Relaxed structures from a DFT study of one CH4 molecule in amorphous SiO2 with one OH group to six Si (modelled as Si36O75H6)

They can include metastable forms, forms that only their symmetry keeps from distorting, and reference structures, such as a clean host or a free molecule. Many lattices were held, and may come from another functional. Learned potentials proposed many of the starting structures, and made any amorphous part.

A cell of the film with one added CH4 (1 C, 10 H, 75 O and 36 Si atoms), relaxed in r2SCAN+rVV10:
122
Lattice="12.1212 -0.1404 -0.359 -0.1419 11.7578 -0.3131 -0.3611 -0.3112 11.8695" pbc="T T T"
O 7.951 0.921 -0.176
O 9.266 9.625 -0.203
H 10.975 4.749 -0.119
O 0.409 0.049 0.026
Si 1.921 0.591 0.194
Si 7.604 4.341 0.204
O 10.496 1.427 0.271
O 8.774 3.325 0.641
O 7.924 5.874 0.569
O 1.761 2.101 0.734
Si 8.991 1.725 0.763
Si 2.219 3.64 0.76
O 6.25 3.8 0.881
O 2.528 11.352 0.924
O 3.445 7.645 1.171
Si 9.752 9.271 1.296
O 11.368 9.277 1.328
O 3.708 3.618 1.359
O 1.274 4.605 1.651
O 9.356 7.763 1.716
Si 5.094 4.179 1.921
Si 8.028 6.856 1.856
O 6.817 7.945 1.901
O 5.025 5.775 2.063
O 8.85 1.223 2.285
O 0.435 7.079 2.262
O 9.126 10.36 2.307
Si 2.106 10.954 2.449
Si 3.955 6.901 2.508
O 1.631 9.417 2.644
Si 0.222 8.623 2.7
Si 1.198 5.753 2.793
O 5.77 10.221 2.797
O 1.026 0.184 3.132
O 8.072 5.86 3.129
O 2.698 6.199 3.244
Si 6.128 8.691 3.158
Si 9.285 0.061 3.333
O 5.453 3.517 3.331
O 3.351 11.153 3.433
O 4.732 7.919 3.493
O 5.62 0.945 3.802
O 11.659 8.53 3.81
Si 4.918 11.199 3.772
O 10.784 0.323 3.885
H 7.988 6.142 4.048
O 0.34 2.543 4.067
O 0.394 5.17 4.059
O 3.329 2.313 4.25
Si 0.193 0.95 4.267
Si 4.951 2.345 4.294
O 7.142 8.666 4.411
H 7.472 0.632 4.458
O 8.261 0.079 4.583
H 2.867 1.898 4.992
Si 0.222 3.87 4.985
O 10.859 3.683 5.292
Si 11.161 8.7 5.327
O 5.038 10.795 5.33
O 9.568 9.031 5.414
O 0.862 0.595 5.707
Si 8.027 8.652 5.747
O 5.509 2.621 5.775
H 5.894 10.674 5.768
O 11.464 7.331 6.132
O 1.348 3.93 6.15
O 7.94 7.117 6.274
O -0.108 10.022 6.369
O 4.72 5.024 6.705
Si 0.388 11.503 6.731
Si 10.385 4.016 6.799
O 8.935 4.732 6.819
O 7.348 9.662 6.842
Si 4.871 3.439 7.004
H 5.35 5.625 7.127
O 3.388 2.809 7.304
O 11.509 5.029 7.413
O 11.463 0.319 7.525
Si 8.468 6.157 7.469
Si 1.944 3.509 7.59
Si 11.326 6.623 7.581
O 10.374 2.699 7.726
O 1.883 -0.234 7.933
O 9.801 6.833 8.117
O 5.894 3.189 8.225
Si 11.56 1.748 8.28
O 0.898 2.509 8.315
O 7.237 5.984 8.489
Si 7.183 9.785 8.462
O 2.248 4.712 8.64
O 7.041 11.347 8.932
O 0.289 7.324 8.976
O 5.85 9.023 9.004
O 3.544 10.216 8.952
O 8.486 9.066 9.099
Si 2.101 10.91 9.066
H 7.277 5.341 9.219
O 0.924 9.845 9.369
Si 5.666 3.129 9.809
O 11.377 1.531 9.865
O 9.856 11.056 9.896
Si 4.678 9.643 9.95
H 9.909 4.319 10.121
Si 2.875 4.673 10.132
Si 0.346 8.519 10.067
O 4.285 3.874 10.175
O 10.947 8.638 10.177
Si 9.579 9.493 10.207
O 5.654 1.581 10.258
H 11.529 5.025 10.343
O 6.941 3.93 10.466
O 2.279 0.231 10.603
Si 6.488 0.238 10.585
O 3.117 6.173 10.648
C 10.533 4.93 10.781
O 5.326 10.858 10.821
Si 10.914 0.407 10.929
H 10.088 5.92 10.905
O 4.005 8.581 10.943
O 1.851 3.909 11.12
O 1.367 8.081 11.242
Si 2.887 7.543 11.463

A cell of the film with one added CH4 (1 C, 10 H, 75 O and 36 Si atoms), relaxed in r2SCAN+rVV10:
122
Lattice="12.1212 -0.1404 -0.359 -0.1419 11.7578 -0.3131 -0.3611 -0.3112 11.8695" pbc="T T T"
O 7.908 0.918 -0.17
O 9.249 9.545 -0.235
O 0.41 0.022 0.043
Si 1.918 0.585 0.202
Si 7.595 4.308 0.219
O 10.464 1.349 0.301
O 8.785 3.298 0.627
O 7.921 5.841 0.582
O 1.742 2.096 0.737
Si 8.963 1.694 0.778
Si 2.2 3.635 0.767
O 6.261 3.753 0.925
O 2.541 11.36 0.931
O 3.421 7.677 1.167
O 3.701 3.612 1.338
Si 9.758 9.215 1.261
O 11.373 9.234 1.284
O 1.262 4.59 1.676
O 9.366 7.718 1.722
Si 5.076 4.191 1.913
Si 8.02 6.835 1.859
O 6.832 7.951 1.882
O 5.016 5.794 1.972
O 9.135 10.325 2.245
O 8.805 1.193 2.301
O 0.442 7.067 2.298
Si 3.958 6.908 2.479
Si 2.124 10.949 2.455
O 1.633 9.413 2.627
Si 0.227 8.621 2.688
Si 1.212 5.741 2.817
O 5.781 10.229 2.762
O 1.034 0.17 3.143
O 8.034 5.854 3.144
Si 6.131 8.701 3.132
O 2.722 6.185 3.232
Si 9.277 0.001 3.3
O 5.374 3.607 3.37
O 3.367 11.124 3.441
O 4.743 7.916 3.467
O 5.537 1.007 3.67
Si 4.953 11.249 3.718
O 10.768 0.335 3.849
O 11.653 8.583 3.79
O 0.329 2.544 4.046
O 0.43 5.165 4.102
H 7.939 6.152 4.057
Si 0.182 0.951 4.25
O 3.275 2.346 4.266
Si 4.902 2.368 4.268
O 7.131 8.654 4.398
O 8.248 -0.17 4.533
H 2.837 1.889 4.997
Si 0.23 3.847 4.997
H 8.163 0.544 5.178
O 10.863 3.655 5.305
Si 11.155 8.727 5.307
O 5.117 10.9 5.29
O 9.56 9.033 5.402
O 0.828 0.619 5.707
Si 8.022 8.649 5.728
H 5.98 10.702 5.679
O 5.469 2.59 5.763
O 11.482 7.357 6.097
O 1.335 3.867 6.182
H 8.167 2.084 6.272
O 7.951 7.115 6.266
O -0.139 10.054 6.373
O 4.624 5.003 6.577
Si 0.365 11.531 6.734
Si 10.423 4.038 6.811
O 8.965 4.739 6.829
O 7.342 9.657 6.828
H 7.046 0.873 6.953
Si 4.833 3.444 6.969
H 5.209 5.664 6.969
H 8.821 0.625 7.113
C 8.013 1.358 7.079
O 3.385 2.777 7.332
O 11.555 5.064 7.376
O 11.446 0.357 7.532
Si 8.492 6.168 7.467
Si 11.357 6.653 7.546
Si 1.95 3.484 7.623
O 10.442 2.769 7.799
O 1.864 -0.214 7.93
H 8.007 1.916 8.011
O 9.835 6.844 8.097
O 5.851 3.308 8.213
Si 11.581 1.761 8.333
O 0.934 2.49 8.397
O 7.274 6.008 8.5
Si 7.172 9.757 8.451
O 2.263 4.707 8.648
O 0.324 7.348 8.939
O 3.513 10.206 8.933
O 5.826 9.013 8.982
O 7.054 11.306 8.952
O 8.478 9.028 9.069
Si 2.082 10.923 9.06
H 7.292 5.352 9.218
O 0.892 9.874 9.363
Si 5.642 3.143 9.795
O 11.356 1.503 9.905
Si 4.656 9.64 9.927
O 9.854 11.012 9.899
Si 0.347 8.527 10.047
O 5.668 1.573 10.167
O 4.256 3.842 10.222
Si 2.857 4.664 10.154
O 10.941 8.6 10.152
Si 9.569 9.444 10.184
O 6.917 3.917 10.482
O 2.271 0.233 10.606
Si 6.471 0.23 10.568
O 3.111 6.164 10.665
O 5.287 10.867 10.793
O 4 8.574 10.924
Si 10.9 0.36 10.954
O 1.809 3.918 11.131
O 1.365 8.093 11.222
Si 2.879 7.546 11.456

A cell of the film with one added CH4 (1 C, 10 H, 75 O and 36 Si atoms), relaxed in r2SCAN+rVV10:
122
Lattice="12.1212 -0.1404 -0.359 -0.1419 11.7578 -0.3131 -0.3611 -0.3112 11.8695" pbc="T T T"
O 9.196 9.539 -0.252
O 7.881 0.836 -0.235
H 10.933 4.58 -0.205
Si 1.851 0.507 0.138
O 10.427 1.338 0.219
Si 7.533 4.256 0.159
O 7.854 5.787 0.527
O 8.709 3.239 0.581
Si 8.921 1.639 0.706
O 1.691 2.016 0.682
Si 2.149 3.555 0.707
O 6.19 3.705 0.851
O 2.458 11.267 0.866
O 3.377 7.583 1.116
Si 9.684 9.186 1.246
O 3.641 3.534 1.3
O 11.3 9.193 1.275
O 1.208 4.52 1.601
O 9.289 7.677 1.669
Si 7.958 6.776 1.808
O 6.753 7.872 1.839
Si 5.021 4.103 1.871
O 4.954 5.701 1.984
O 8.776 1.138 2.228
O 0.373 6.997 2.203
O 9.059 10.275 2.258
Si 3.89 6.827 2.446
Si 2.039 10.873 2.394
Si 0.156 8.538 2.645
O 1.562 9.336 2.592
Si 1.136 5.672 2.738
O 5.703 10.148 2.731
O 0.96 0.105 3.077
O 7.991 5.789 3.088
Si 6.063 8.619 3.097
O 2.637 6.12 3.183
Si 9.215 -0.021 3.277
O 5.355 3.463 3.298
O 4.671 7.841 3.435
O 3.286 11.072 3.375
O 5.544 0.879 3.724
Si 4.855 11.13 3.704
O 10.715 0.245 3.825
O 11.594 8.441 3.755
O 0.271 2.465 4.012
O 0.336 5.093 4.008
H 7.914 6.077 4.006
Si 0.125 0.871 4.21
O 3.248 2.224 4.209
Si 4.871 2.268 4.242
O 7.078 8.599 4.349
H 7.414 0.571 4.409
O 8.191 0 4.528
H 2.795 1.793 4.948
Si 0.156 3.791 4.931
O 10.79 3.608 5.233
Si 11.096 8.617 5.271
O 4.987 10.738 5.265
O 9.503 8.95 5.355
O 0.79 0.517 5.651
O 5.433 2.524 5.726
Si 7.962 8.575 5.685
H 5.846 10.623 5.697
O 1.278 3.845 6.101
O 11.398 7.25 6.079
O 7.873 7.036 6.205
O -0.174 9.941 6.31
O 4.637 4.932 6.634
Si 10.314 3.936 6.741
Si 0.316 11.424 6.674
O 8.864 4.652 6.759
O 7.289 9.582 6.785
Si 4.796 3.351 6.951
H 5.261 5.542 7.051
O 3.315 2.721 7.261
O 11.436 4.947 7.361
Si 8.396 6.078 7.405
O 11.389 0.237 7.467
Si 1.872 3.425 7.541
Si 11.254 6.542 7.527
O 1.669 11.446 7.564
O 10.301 2.617 7.665
O 9.728 6.754 8.056
Si 11.484 1.666 8.223
O 5.821 3.119 8.174
O 0.823 2.428 8.265
O 7.162 5.91 8.421
Si 7.115 9.704 8.404
O 2.177 4.63 8.589
O 0.217 7.241 8.924
O 5.777 8.944 8.935
O 3.469 10.135 8.892
O 6.973 11.266 8.872
Si 2.027 10.829 9.008
O 8.411 8.98 9.05
H 7.202 5.274 9.158
O 0.849 9.765 9.309
O 11.296 1.448 9.808
Si 5.592 3.05 9.758
O 9.782 10.97 9.844
Si 4.607 9.561 9.886
H 9.868 4.282 10.031
Si 0.273 8.439 10.011
O 4.21 3.789 10.129
Si 2.8 4.589 10.082
O 10.875 8.555 10.125
O 5.586 1.501 10.199
Si 9.506 9.407 10.157
H 11.481 4.982 10.312
O 6.861 3.854 10.422
O 2.208 0.149 10.547
Si 6.418 0.156 10.524
O 3.039 6.088 10.604
C 10.486 4.841 10.739
O 5.255 10.776 10.758
Si 10.841 0.322 10.873
H 10.03 5.811 10.946
O 3.938 8.495 10.876
O 1.774 3.823 11.067
O 1.298 8.007 11.185
Si 2.816 7.465 11.407
O -0.164 11.412 11.523

A cell of the film with one added CH4 (1 C, 10 H, 75 O and 36 Si atoms), relaxed in r2SCAN+rVV10:
122
Lattice="12.1212 -0.1404 -0.359 -0.1419 11.7578 -0.3131 -0.3611 -0.3112 11.8695" pbc="T T T"
O 9.333 9.841 -0.22
O 7.89 0.905 -0.1
O 0.485 0.26 0.059
O 10.466 1.544 0.094
Si 2.038 0.687 0.161
Si 7.475 4.367 0.295
O 8.711 3.363 0.529
Si 2.208 3.818 0.583
O 7.858 5.897 0.61
Si 8.995 1.776 0.702
O 2.072 2.216 0.692
O 3.733 4.204 0.922
O 2.58 11.394 0.883
O 3.551 7.466 1.147
O 6.297 3.789 1.225
Si 9.737 9.387 1.276
O 11.349 9.385 1.376
O 1.248 4.66 1.573
O 9.311 7.862 1.577
Si 8.04 6.911 1.862
Si 4.948 4.227 1.965
O 6.787 7.944 1.974
O 8.998 1.311 2.243
O 0.418 7.151 2.166
O 9.078 10.429 2.314
Si 2.155 10.98 2.406
O 5.091 5.739 2.495
Si 3.966 6.904 2.603
O 1.63 9.455 2.605
Si 1.162 5.819 2.706
Si 0.213 8.672 2.685
O 5.903 10.28 2.917
O 1.119 0.251 3.112
O 4.654 3.209 3.143
O 8.252 5.966 3.156
Si 6.129 8.714 3.229
Si 9.342 0.141 3.318
O 2.633 6.258 3.254
O 3.432 11.095 3.354
O 4.664 8.05 3.505
O 11.676 8.486 3.812
O 10.862 0.286 3.859
O 0.326 5.213 3.93
Si 4.943 11.185 3.862
O 5.641 0.957 4.053
O 0.303 2.562 4.068
H 8.052 6.238 4.059
Si 0.258 0.963 4.262
H 7.496 0.705 4.437
Si 4.754 2.276 4.427
O 7.123 8.593 4.494
O 8.346 0.254 4.581
O 3.221 1.88 4.735
Si 0.166 3.943 4.89
O 10.796 3.875 5.171
Si 11.166 8.679 5.326
O 9.574 9.035 5.416
O 4.946 10.7 5.405
H 2.964 1.456 5.563
O 5.509 3.031 5.638
O 0.91 0.561 5.699
Si 8.048 8.635 5.803
H 5.775 10.569 5.887
O 1.283 4.037 6.059
O 11.427 7.328 6.176
O 8.008 7.111 6.362
O -0.066 9.982 6.352
Si 10.432 4.049 6.729
Si 0.472 11.445 6.714
O 8.958 4.7 6.905
O 4.897 5.294 6.937
O 7.363 9.656 6.888
Si 4.929 3.681 6.999
O 3.436 3.062 7.188
O 11.53 5.034 7.424
O 10.595 2.637 7.466
Si 1.95 3.636 7.465
H 5.56 5.774 7.462
O 11.601 0.266 7.562
Si 8.505 6.132 7.55
Si 11.343 6.622 7.63
O 1.848 11.427 7.576
Si 11.731 1.753 8.184
O 1.069 2.493 8.201
O 5.847 3.185 8.24
O 9.832 6.787 8.228
H 8.118 2.733 8.351
O 2.151 4.861 8.509
O 7.246 5.976 8.546
Si 7.226 9.786 8.513
H 9.037 1.352 8.952
O 0.312 7.333 9.013
O 3.591 10.133 8.982
O 7.022 11.338 8.987
O 5.927 8.983 9.082
O 8.578 9.124 9.108
Si 2.169 10.875 9.06
C 8.613 2.316 9.222
H 7.224 5.359 9.298
O 0.972 9.849 9.416
H 9.377 2.996 9.595
O 11.536 1.627 9.781
Si 5.49 3.102 9.811
O 10.031 11.11 9.795
H 7.894 2.172 10.013
O 4.02 3.715 10.027
Si 2.733 4.704 10.008
Si 4.724 9.591 9.999
Si 0.402 8.518 10.112
O 11.012 8.668 10.245
Si 9.68 9.583 10.198
O 5.582 1.561 10.293
O 2.351 0.248 10.55
Si 6.45 0.232 10.633
O 6.577 4.031 10.618
O 3.145 6.152 10.566
Si 11 0.525 10.842
O 1.59 4.023 10.94
O 5.31 10.835 10.868
O 4.076 8.522 10.997
O 1.436 8.056 11.272
Si 2.947 7.473 11.466
